Relaxed structures: R-3m Sb2Te2Se(0001) on C2/c BiVO4(010)

5 cells of Sb2Te2Se(0001) on 3 of BiVO4(010), with [10-10] along [102]; the film is strained by +3.3% and −0.5% in the plane and −1.2% along its normal. The learned potential PET-MAD placed the film on the substrate, for up to three pairs of terminations. DFT then relaxed up to 6 Å on each side of the interface, with the rest of the substrate held and the rest of the film rigid, and the same atoms of each slab alone.

The interface (24 Bi, 96 O, 30 Sb, 15 Se, 30 Te and 24 V atoms), relaxed in r2SCAN+rVV10:
219
Lattice="5.112 5.1177 0 -10.2192 5.1177 0 0 0 64.8" pbc="T T F"
O -4.593 3.979 6.582
O 0.517 3.979 6.582
O -8.202 6.263 6.577
O -3.092 6.263 6.577
O 2.019 6.263 6.577
O -4.592 9.097 6.582
V -8.943 5.119 7.52
V -3.833 5.119 7.52
V 1.277 5.119 7.52
Bi -1.269 2.562 7.553
Bi -6.378 7.68 7.553
Bi -1.268 7.68 7.553
O -0.035 0.831 8.425
O -7.614 4.291 8.406
O -2.504 4.291 8.406
O 2.606 4.291 8.406
O -5.144 5.949 8.425
O -0.033 5.949 8.425
O -2.525 1.801 9.365
O -5.131 3.322 9.358
O -0.02 3.321 9.358
O -7.634 6.919 9.365
O -2.524 6.919 9.365
O -5.129 8.439 9.358
V -3.831 2.558 10.26
V 1.279 2.558 10.26
Bi -6.384 5.117 10.263
Bi -1.274 5.117 10.263
Bi 3.837 5.117 10.263
V -3.83 7.675 10.26
O 0.594 1.327 11.206
O -3.151 3.794 11.2
O 1.96 3.794 11.2
O -4.515 6.445 11.206
O 0.595 6.445 11.206
O -3.149 8.912 11.2
O -1.99 1.288 12.308
O -5.674 3.829 12.308
O -0.564 3.829 12.308
O -7.099 6.406 12.308
O -1.988 6.406 12.308
O -5.672 8.947 12.308
V -1.277 2.559 13.23
Bi -8.942 5.118 13.225
Bi -3.831 5.118 13.225
Bi 1.279 5.118 13.225
V -6.386 7.677 13.23
V -1.275 7.677 13.23
O 0 1.835 14.146
O -2.554 3.282 14.146
O 2.557 3.282 14.146
O -5.109 6.953 14.146
O 0.002 6.953 14.146
O -2.552 8.4 14.146
O -5.109 4.394 15.185
O 0.001 4.394 15.185
O -7.663 5.841 15.185
O -2.553 5.841 15.185
O 2.557 5.841 15.185
O -5.108 9.512 15.185
Bi -3.832 2.559 16.106
Bi 1.278 2.559 16.106
V -6.386 5.118 16.101
V -1.276 5.118 16.101
V 3.834 5.118 16.101
Bi -3.83 7.677 16.106
O -0.564 1.271 17.023
O -7.1 3.847 17.023
O -1.989 3.847 17.023
O 3.121 3.847 17.023
O -5.673 6.388 17.023
O -0.563 6.388 17.023
O -4.544 3.847 18.09
O 0.566 3.847 18.09
O -8.228 6.388 18.09
O -3.118 6.388 18.09
O 1.992 6.388 18.09
O -4.543 8.965 18.09
Bi -1.277 2.559 19.007
V -8.942 5.118 19.012
V -3.831 5.118 19.012
V 1.279 5.118 19.012
Bi -6.386 7.677 19.007
Bi -1.275 7.677 19.007
O 0.001 0.724 19.928
O -7.665 4.394 19.928
O -2.554 4.394 19.928
O 2.556 4.394 19.928
O -5.108 5.841 19.928
O 0.002 5.841 19.928
O -2.555 1.835 20.967
O -5.109 3.282 20.967
O 0.001 3.282 20.967
O -7.664 6.953 20.967
O -2.553 6.953 20.967
O -5.107 8.4 20.967
V -3.832 2.559 21.883
V 1.278 2.559 21.883
Bi -6.386 5.118 21.888
Bi -1.276 5.118 21.888
Bi 3.834 5.118 21.888
V -3.83 7.676 21.883
O 0.565 1.288 22.805
O -3.119 3.83 22.805
O 1.992 3.83 22.805
O -4.543 6.406 22.805
O 0.567 6.406 22.805
O -3.117 8.947 22.805
O -1.955 1.328 23.922
O -5.709 3.787 23.925
O -0.596 3.789 23.933
O -7.077 6.442 23.9
O -1.97 6.437 23.906
O -5.691 8.916 23.909
Bi -8.931 5.122 24.829
Bi -3.839 5.123 24.841
V -6.38 7.674 24.845
V -1.271 2.554 24.876
Bi 1.293 5.121 24.861
V -1.276 7.662 24.859
O -5.096 6.91 25.743
O 0.046 1.803 25.762
O -2.582 3.327 25.772
O 2.553 3.326 25.76
O 0.032 6.923 25.752
O -2.566 8.45 25.765
O -2.568 5.966 26.643
O 0.064 4.3 26.718
O -7.699 5.95 26.697
O 2.563 5.955 26.68
O -5.011 9.409 26.706
O -5.032 4.31 26.761
Bi -3.79 2.593 27.581
Bi 1.317 2.555 27.582
V -6.413 5.098 27.607
V -1.296 5.112 27.554
V 3.884 5.136 27.569
Bi -3.781 7.707 27.577
O -0.476 1.174 28.512
O -7.217 3.921 28.506
O -2.101 3.956 28.481
O 3.145 4.006 28.534
O -5.75 6.211 28.611
O -0.619 6.234 28.552
Te -5.053 3.661 31.213
Te -8.24 6.82 31.205
Te -4.104 7.794 31.216
Te -0.969 4.733 31.304
Te 3.015 5.828 31.267
Sb -0.332 2.393 32.944
Sb -7.506 4.391 32.916
Sb -3.393 5.411 32.942
Sb -6.495 8.517 32.919
Sb 0.714 6.478 32.958
Se -2.675 3.148 34.734
Se 1.463 4.096 34.722
Se -9.781 5.072 34.684
Se -5.761 6.167 34.682
Se -1.715 7.251 34.701
Sb -5.024 3.822 36.465
Sb -0.935 4.845 36.465
Sb 3.154 5.869 36.465
Sb -8.089 6.892 36.465
Sb -4 7.916 36.465
Te -0.24 2.472 38.176
Te -7.394 4.519 38.176
Te -3.305 5.542 38.176
Te 0.784 6.566 38.176
Te -6.37 8.613 38.176
Te -2.662 3.106 41.257
Te 1.426 4.129 41.257
Te -9.816 5.153 41.257
Te -5.728 6.176 41.257
Te -1.639 7.2 41.257
Sb -5.032 3.802 42.967
Sb -0.944 4.826 42.967
Sb 3.145 5.849 42.967
Sb -8.098 6.873 42.967
Sb -4.009 7.896 42.967
Se -0.258 2.448 44.724
Se -7.412 4.495 44.724
Se -3.323 5.519 44.724
Se 0.766 6.542 44.724
Se -6.388 8.59 44.724
Sb -2.639 3.139 46.482
Sb 1.45 4.163 46.482
Sb -9.793 5.186 46.482
Sb -5.704 6.21 46.482
Sb -1.615 7.233 46.482
Te -5.009 3.836 48.194
Te -0.92 4.86 48.194
Te 3.168 5.883 48.194
Te -8.074 6.907 48.194
Te -3.986 7.931 48.194
Te -0.278 2.423 51.275
Te -7.432 4.471 51.275
Te -3.343 5.494 51.275
Te 0.746 6.518 51.275
Te -6.408 8.565 51.275
Sb -2.648 3.12 52.984
Sb 1.441 4.143 52.984
Sb -9.802 5.167 52.984
Sb -5.713 6.19 52.984
Sb -1.624 7.214 52.984
Se -5 3.839 54.75
Se -0.911 4.862 54.75
Se 3.177 5.886 54.75
Se -8.065 6.909 54.75
Se -3.977 7.933 54.75
Sb -0.22 2.494 56.525
Sb -7.374 4.541 56.525
Sb -3.285 5.564 56.525
Sb 0.804 6.588 56.525
Sb -6.35 8.635 56.525
Te -2.581 3.197 58.224
Te 1.508 4.221 58.224
Te -9.735 5.244 58.224
Te -5.646 6.268 58.224
Te -1.557 7.291 58.224

The strained slab of R-3m Sb2Te2Se(0001) alone (30 Sb, 15 Se and 30 Te atoms), relaxed in r2SCAN+rVV10:
75
Lattice="5.112 5.1177 0 -10.2192 5.1177 0 0 0 40.32" pbc="T T F"
Te -5.107 3.723 6.661
Te -1.018 4.746 6.661
Te 3.071 5.77 6.661
Te -8.172 6.793 6.661
Te -4.083 7.817 6.661
Sb -0.316 2.384 8.358
Sb -7.47 4.431 8.358
Sb -3.381 5.455 8.358
Sb 0.708 6.479 8.358
Sb -6.446 8.526 8.358
Se -2.684 3.085 10.134
Se 1.404 4.109 10.134
Se -9.838 5.132 10.134
Se -5.75 6.156 10.134
Se -1.661 7.179 10.134
Sb -5.047 3.797 11.899
Sb -0.959 4.821 11.899
Sb 3.13 5.844 11.899
Sb -8.112 6.868 11.899
Sb -4.024 7.891 11.899
Te -0.263 2.447 13.611
Te -7.417 4.495 13.611
Te -3.329 5.518 13.611
Te 0.76 6.542 13.611
Te -6.394 8.589 13.611
Te -2.686 3.082 16.692
Te 1.403 4.105 16.692
Te -9.84 5.129 16.692
Te -5.751 6.152 16.692
Te -1.663 7.176 16.692
Sb -5.056 3.778 18.401
Sb -0.967 4.801 18.401
Sb 3.121 5.825 18.401
Sb -8.121 6.848 18.401
Sb -4.033 7.872 18.401
Se -0.281 2.424 20.159
Se -7.435 4.471 20.159
Se -3.347 5.495 20.159
Se 0.742 6.518 20.159
Se -6.412 8.565 20.159
Sb -2.663 3.115 21.917
Sb 1.426 4.138 21.917
Sb -9.816 5.162 21.917
Sb -5.728 6.186 21.917
Sb -1.639 7.209 21.917
Te -5.033 3.812 23.629
Te -0.944 4.836 23.629
Te 3.145 5.859 23.629
Te -8.098 6.883 23.629
Te -4.009 7.906 23.629
Te -0.301 2.399 26.71
Te -7.455 4.446 26.71
Te -3.367 5.47 26.71
Te 0.722 6.493 26.71
Te -6.432 8.54 26.71
Sb -2.671 3.095 28.419
Sb 1.417 4.119 28.419
Sb -9.825 5.143 28.419
Sb -5.737 6.166 28.419
Sb -1.648 7.19 28.419
Se -5.024 3.814 30.184
Se -0.935 4.838 30.184
Se 3.154 5.861 30.184
Se -8.089 6.885 30.184
Se -4 7.909 30.184
Sb -0.243 2.469 31.96
Sb -7.397 4.516 31.96
Sb -3.309 5.54 31.96
Sb 0.78 6.564 31.96
Sb -6.374 8.611 31.96
Te -2.604 3.173 33.659
Te 1.484 4.196 33.659
Te -9.758 5.22 33.659
Te -5.67 6.243 33.659
Te -1.581 7.267 33.659

The interface (24 Bi, 96 O, 30 Sb, 15 Se, 30 Te and 24 V atoms), relaxed in r2SCAN+rVV10:
219
Lattice="5.112 5.1177 0 -10.2192 5.1177 0 0 0 64.8" pbc="T T F"
O -2.704 1.825 6.637
O -7.813 6.943 6.637
O -2.702 6.943 6.637
O -4.987 3.328 6.666
O 0.123 3.328 6.666
O -4.986 8.445 6.666
V -3.836 2.559 7.593
V 1.275 2.559 7.593
Bi -6.378 5.098 7.624
Bi -1.267 5.098 7.624
Bi 3.843 5.098 7.624
V -3.834 7.677 7.593
O 0.452 1.229 8.479
O -3 3.873 8.49
O 2.111 3.873 8.49
O -4.657 6.346 8.479
O 0.453 6.346 8.479
O -2.998 8.99 8.49
O -2.035 1.259 9.435
O -5.629 3.86 9.436
O -0.518 3.86 9.436
O -7.144 6.377 9.435
O -2.034 6.377 9.435
O -5.627 8.977 9.436
V -1.28 2.558 10.335
Bi -8.939 5.119 10.339
Bi -3.829 5.119 10.339
Bi 1.282 5.119 10.339
V -6.389 7.675 10.335
V -1.278 7.675 10.335
O -0.042 1.871 11.275
O -2.513 3.245 11.28
O 2.597 3.245 11.28
O -5.151 6.989 11.275
O -0.04 6.989 11.275
O -2.512 8.363 11.28
O -5.109 4.394 12.367
O 0.001 4.394 12.367
O -7.663 5.841 12.367
O -2.553 5.841 12.367
O 2.557 5.841 12.367
O -5.108 9.512 12.367
Bi -3.832 2.559 13.288
Bi 1.278 2.559 13.288
V -6.386 5.118 13.283
V -1.276 5.118 13.283
V 3.834 5.118 13.283
Bi -3.83 7.677 13.288
O -0.564 1.271 14.205
O -7.1 3.847 14.205
O -1.989 3.847 14.205
O 3.121 3.847 14.205
O -5.673 6.388 14.205
O -0.563 6.388 14.205
O -4.544 3.847 15.273
O 0.566 3.847 15.273
O -8.228 6.388 15.273
O -3.118 6.388 15.273
O 1.992 6.388 15.273
O -4.543 8.965 15.273
Bi -1.277 2.559 16.189
V -8.942 5.118 16.194
V -3.831 5.118 16.194
V 1.279 5.118 16.194
Bi -6.386 7.677 16.189
Bi -1.275 7.677 16.189
O 0.001 0.724 17.11
O -7.665 4.394 17.11
O -2.554 4.394 17.11
O 2.556 4.394 17.11
O -5.108 5.841 17.11
O 0.002 5.841 17.11
O -2.555 1.835 18.149
O -5.109 3.282 18.149
O 0.001 3.282 18.149
O -7.664 6.953 18.149
O -2.553 6.953 18.149
O -5.107 8.4 18.149
V -3.832 2.559 19.065
V 1.278 2.559 19.065
Bi -6.386 5.118 19.07
Bi -1.276 5.118 19.07
Bi 3.834 5.118 19.07
V -3.83 7.676 19.065
O 0.565 1.288 19.987
O -3.119 3.83 19.987
O 1.992 3.83 19.987
O -4.543 6.406 19.987
O 0.567 6.406 19.987
O -3.117 8.947 19.987
O -1.99 1.288 21.055
O -5.674 3.829 21.055
O -0.564 3.829 21.055
O -7.099 6.406 21.055
O -1.988 6.406 21.055
O -5.672 8.947 21.055
V -1.277 2.559 21.976
Bi -8.942 5.118 21.971
Bi -3.831 5.118 21.971
Bi 1.279 5.118 21.971
V -6.386 7.677 21.976
V -1.275 7.677 21.976
O 0 1.835 22.892
O -2.554 3.282 22.892
O 2.557 3.282 22.892
O -5.109 6.953 22.892
O 0.002 6.953 22.892
O -2.552 8.4 22.892
O -5.153 4.432 23.976
O -0.039 4.426 23.982
O -7.615 5.8 23.999
O -2.508 5.808 23.991
O 2.595 5.811 23.994
O -5.146 9.548 23.971
Bi -3.832 2.568 24.92
Bi 1.272 2.565 24.929
V -6.372 5.125 24.938
V -1.265 5.127 24.931
V 3.843 5.125 24.923
Bi -3.833 7.685 24.899
O -0.535 1.304 25.825
O -7.154 3.82 25.84
O -2.032 3.832 25.845
O 3.066 3.835 25.833
O -5.628 6.438 25.814
O -0.507 6.422 25.822
O -4.688 3.864 26.725
O -4.677 8.949 26.737
O 0.461 3.811 26.761
O -8.118 6.47 26.8
O -2.986 6.481 26.783
O 2.073 6.514 26.827
V -8.937 5.121 27.643
V -3.82 5.134 27.629
Bi -1.31 7.74 27.643
Bi -1.314 2.614 27.673
V 1.29 5.118 27.66
Bi -6.396 7.76 27.653
O 0.155 0.698 28.623
O -7.79 4.299 28.563
O -2.689 4.308 28.558
O 2.491 4.365 28.564
O -4.923 5.877 28.601
O 0.148 5.758 28.654
Te -3.044 1.836 31.181
Te 1.027 2.814 31.18
Te -2.053 5.991 31.212
Te -5.103 8.911 31.194
Te -6.114 4.879 31.263
Sb -1.342 3.519 32.909
Sb 2.736 4.562 32.851
Sb -8.485 5.599 32.916
Sb -4.39 6.62 32.895
Sb -0.341 7.654 32.946
Se -0.651 1.222 34.639
Se -3.644 4.235 34.698
Se 0.419 5.263 34.681
Se -6.804 7.335 34.659
Se -2.632 8.367 34.674
Sb -2.97 1.913 36.431
Sb 1.119 2.936 36.431
Sb -6.035 4.983 36.431
Sb -1.947 6.007 36.431
Sb -5.012 9.077 36.431
Te -1.252 3.633 38.142
Te 2.837 4.657 38.142
Te -8.406 5.68 38.142
Te -4.317 6.704 38.142
Te -0.228 7.728 38.142
Te -0.609 1.197 41.223
Te -3.674 4.267 41.223
Te 0.415 5.291 41.223
Te -6.739 7.338 41.223
Te -2.651 8.361 41.223
Sb -2.979 1.893 42.933
Sb 1.11 2.917 42.933
Sb -6.044 4.964 42.933
Sb -1.956 5.987 42.933
Sb -5.021 9.058 42.933
Se -1.27 3.61 44.69
Se 2.819 4.633 44.69
Se -8.424 5.657 44.69
Se -4.335 6.681 44.69
Se -0.246 7.704 44.69
Sb -0.586 1.23 46.449
Sb -3.651 4.301 46.449
Sb 0.438 5.324 46.449
Sb -6.716 7.371 46.449
Sb -2.627 8.395 46.449
Te -2.956 1.927 48.16
Te 1.133 2.951 48.16
Te -6.021 4.998 48.16
Te -1.932 6.022 48.16
Te -4.997 9.092 48.16
Te -1.289 3.585 51.241
Te 2.799 4.609 51.241
Te -8.443 5.632 51.241
Te -4.355 6.656 51.241
Te -0.266 7.679 51.241
Sb -0.594 1.211 52.95
Sb -3.66 4.281 52.95
Sb 0.429 5.305 52.95
Sb -6.725 7.352 52.95
Sb -2.636 8.376 52.95
Se -2.947 1.93 54.716
Se 1.142 2.953 54.716
Se -6.012 5 54.716
Se -1.923 6.024 54.716
Se -4.989 9.094 54.716
Sb -1.232 3.655 56.492
Sb 2.857 4.679 56.492
Sb -8.386 5.702 56.492
Sb -4.297 6.726 56.492
Sb -0.208 7.749 56.492
Te -0.527 1.288 58.191
Te -3.593 4.359 58.191
Te 0.496 5.382 58.191
Te -6.658 7.429 58.191
Te -2.569 8.453 58.191
